Relaxed crystal structures

RbIO3 (Cc), relaxed in r2SCAN:
{"group": "Cc", "cell": {"a": 3.859, "b": 11.53, "c": 8.982, "beta": 86.66}, "sites": [["Rb", "4a", 0.06, 0.2513, 0.25], ["I", "4a", 0.2216, -0.0116, 0.0091], ["O", "4a", 0.1157, -0.0512, 0.2018], ["O", "4a", 0.5076, 0.1112, 0.033], ["O", "4a", 0.5225, -0.128, -0.0438]]}
